Relaxed surfaces of BaSe2Sr3Te2 (P4/nmm)

Miller indices refer to the conventional cell with roughly a = 4.6 Å, c = 26.0 Å. A slab's termination, or an adsorbate's site, needn't be the most stable one. Unless it was free, the lattice is the bulk crystal's, which may come from another functional.

A (001) slab (2 Ba, 4 Se, 6 Sr and 4 Te atoms), relaxed in r2SCAN with the first 8 atoms held:
16
Lattice="4.6675 0 0 0 4.6675 0 0 0 38.781" pbc="T T F"
Se 3.501 3.501 14.342
Ba 1.167 1.167 14.366
Se 1.167 1.167 17.717
Ba 3.501 3.501 17.692
Sr 1.167 1.167 20.864
Se 3.501 3.501 20.938
Sr 3.501 3.501 24.085
Te 1.167 1.167 24.159
Te 3.501 3.501 7.84
Sr 1.167 1.167 8.072
Se 1.167 1.167 11.136
Sr 3.501 3.501 11.171
Sr 1.167 1.167 27.539
Te 3.501 3.501 27.466
Sr 3.501 3.501 30.759
Te 1.167 1.167 30.929

A (001) slab (2 Ba, 4 Se, 6 Sr and 4 Te atoms), relaxed in r2SCAN:
16
Lattice="4.6675 0 0 0 4.6675 0 0 0 38.7791" pbc="T T F"
Se 1.167 1.167 7.958
Ba 3.501 3.501 7.965
Sr 1.167 1.167 11.066
Se 3.501 3.501 11.147
Sr 3.501 3.501 14.297
Te 1.167 1.167 14.368
Sr 1.167 1.167 17.724
Te 3.501 3.501 17.691
Te 1.167 1.167 21.088
Sr 3.501 3.501 21.055
Te 3.501 3.501 24.411
Sr 1.167 1.167 24.482
Se 1.167 1.167 27.632
Sr 3.501 3.501 27.713
Ba 1.167 1.167 30.814
Se 3.501 3.501 30.821

A (110) slab (8 Ba, 16 Se, 24 Sr and 16 Te atoms), relaxed in r2SCAN:
64
Lattice="6.6009 0 0 0 26.305 0 0 0 25.7013" pbc="T T F"
Te 0 11.448 7.75
Te 3.3 14.857 7.75
Te 3.3 8.104 7.751
Te 0 18.201 7.751
Ba 0 1.671 7.937
Se 3.3 1.698 7.929
Sr 3.3 11.483 7.92
Sr 0 14.822 7.92
Se 0 24.607 7.929
Ba 3.3 24.634 7.937
Sr 0 8.033 7.963
Sr 3.3 18.272 7.963
Se 0 4.909 8.121
Se 3.3 21.396 8.121
Sr 3.3 4.821 8.201
Sr 0 21.484 8.201
Sr 3.3 8.092 11.143
Sr 0 11.492 11.129
Sr 3.3 14.813 11.129
Sr 0 18.213 11.143
Ba 3.3 1.646 11.203
Se 0 1.681 11.187
Sr 0 4.846 11.239
Te 0 8.159 11.227
Te 3.3 11.465 11.2
Te 0 14.84 11.2
Te 3.3 18.146 11.227
Sr 3.3 21.459 11.239
Se 3.3 24.624 11.187
Ba 0 24.659 11.203
Se 3.3 4.926 11.274
Se 0 21.379 11.274
Se 0 4.926 14.427
Se 3.3 21.379 14.427
Ba 0 1.646 14.498
Se 3.3 1.681 14.514
Sr 3.3 4.846 14.463
Te 3.3 8.159 14.474
Te 0 11.465 14.501
Te 3.3 14.84 14.501
Te 0 18.146 14.474
Sr 0 21.459 14.463
Se 0 24.624 14.514
Ba 3.3 24.659 14.498
Sr 0 8.092 14.558
Sr 3.3 11.492 14.573
Sr 0 14.813 14.573
Sr 3.3 18.213 14.558
Sr 0 4.821 17.5
Sr 3.3 21.484 17.5
Se 3.3 4.909 17.58
Se 0 21.396 17.58
Sr 3.3 8.033 17.739
Sr 0 18.272 17.739
Se 0 1.698 17.772
Ba 3.3 1.671 17.765
Sr 0 11.483 17.781
Sr 3.3 14.822 17.781
Ba 0 24.634 17.765
Se 3.3 24.607 17.772
Te 0 8.104 17.95
Te 3.3 11.448 17.952
Te 0 14.857 17.952
Te 3.3 18.201 17.95

A (111) slab (8 Ba, 16 Se, 24 Sr and 16 Te atoms), relaxed in r2SCAN:
64
Lattice="6.6009 0 0 3.3004 26.5113 0 0 0 28.485" pbc="T T F"
Se 3.3 1.775 7.839
Ba 6.601 1.805 7.84
Se 6.601 4.816 8.506
Te 3.3 7.981 8.533
Sr 3.3 4.695 8.573
Sr 6.601 7.898 8.738
Te 6.601 11.253 8.968
Sr 3.3 11.259 9.146
Te 3.3 14.591 9.413
Sr 6.601 14.537 9.582
Te 6.601 17.871 9.854
Sr 3.3 17.903 10.077
Se 3.3 20.943 10.653
Sr 6.601 21.03 10.752
Ba 3.3 24.107 10.899
Se 6.601 24.107 10.894
Ba 3.3 0.926 10.959
Se 6.601 0.996 10.975
Sr 6.601 4.198 11.562
Se 3.3 4.26 11.606
Sr 3.3 7.438 11.889
Te 6.601 7.497 11.975
Sr 6.601 10.813 12.323
Te 3.3 10.776 12.386
Sr 3.3 14.097 12.76
Te 6.601 14.114 12.831
Sr 6.601 17.454 13.226
Te 3.3 17.38 13.295
Se 6.601 20.578 13.785
Sr 3.3 20.663 13.773
Se 3.3 23.805 14.121
Ba 6.601 23.846 14.151
Ba 6.601 0.611 14.334
Se 3.3 0.652 14.364
Sr 3.3 3.794 14.712
Se 6.601 3.879 14.7
Te 3.3 7.077 15.19
Sr 6.601 7.003 15.259
Te 6.601 10.343 15.654
Sr 3.3 10.36 15.725
Te 3.3 13.681 16.099
Sr 6.601 13.644 16.162
Te 6.601 16.96 16.51
Sr 3.3 17.019 16.596
Se 3.3 20.197 16.879
Sr 6.601 20.259 16.923
Ba 3.3 23.531 17.526
Se 6.601 23.46 17.51
Ba 3.3 0.35 17.586
Se 6.601 0.35 17.591
Sr 6.601 3.427 17.733
Se 3.3 3.514 17.832
Sr 3.3 6.554 18.408
Te 6.601 6.585 18.631
Sr 6.601 9.92 18.903
Te 3.3 9.866 19.072
Sr 3.3 13.198 19.339
Te 6.601 13.203 19.517
Sr 6.601 16.559 19.747
Sr 3.3 19.762 19.912
Te 3.3 16.476 19.952
Se 6.601 19.641 19.979
Se 3.3 22.681 20.646
Ba 6.601 22.652 20.645

A (112) slab (8 Ba, 16 Se, 24 Sr and 16 Te atoms), relaxed in r2SCAN with the first 32 atoms held:
64
Lattice="6.6009 0 0 0 27.1206 0 0 0 30.9969" pbc="T T F"
Te 0 9.101 12.666
Sr 3.3 9.133 12.674
Ba 0 22.696 12.675
Se 3.3 22.672 12.669
Sr 0 12.364 13.485
Te 3.3 12.397 13.493
Se 0 25.946 13.491
Ba 3.3 25.922 13.485
Sr 0 1.877 14.256
Se 3.3 1.949 14.274
Te 0 15.621 14.302
Sr 3.3 15.692 14.32
Sr 3.3 5.002 15.04
Te 0 5.073 15.058
Se 3.3 18.745 15.086
Sr 0 18.817 15.104
Sr 0 8.33 15.876
Te 3.3 8.297 15.867
Se 0 21.869 15.87
Ba 3.3 21.893 15.876
Te 0 11.593 16.695
Sr 3.3 11.561 16.686
Ba 0 25.119 16.686
Se 3.3 25.143 16.692
Se 0 1.146 17.476
Sr 3.3 1.074 17.458
Te 3.3 14.818 17.504
Sr 0 14.889 17.522
Sr 0 4.199 18.242
Te 3.3 4.27 18.26
Se 0 17.942 18.288
Sr 3.3 18.013 18.306
Te 0 17.42 7.832
Sr 3.3 17.608 8.114
Se 3.3 20.449 8.977
Sr 0 20.467 9.023
Se 0 23.537 9.51
Ba 3.3 23.586 9.543
Ba 0 26.765 10.331
Se 3.3 26.805 10.321
Te 3.3 16.387 11.07
Sr 0 16.666 11.065
Sr 3.3 2.64 11.303
Se 0 2.733 11.265
Te 3.3 5.911 11.716
Sr 0 5.788 11.891
Se 0 19.555 12
Sr 3.3 19.598 12.006
Ba 0 21.083 19.045
Te 0 7.407 19.081
Sr 3.3 7.475 19.122
Se 3.3 21.039 19.071
Ba 3.3 24.284 19.844
Se 0 24.315 19.867
Sr 0 10.524 19.975
Te 3.3 10.729 19.95
Sr 0 0.263 20.397
Se 3.3 0.322 20.474
Sr 3.3 3.272 21.37
Te 0 3.321 21.569
Sr 0 6.576 22.266
Te 3.3 6.454 22.385
Sr 3.3 9.612 22.959
Te 0 9.767 23.193
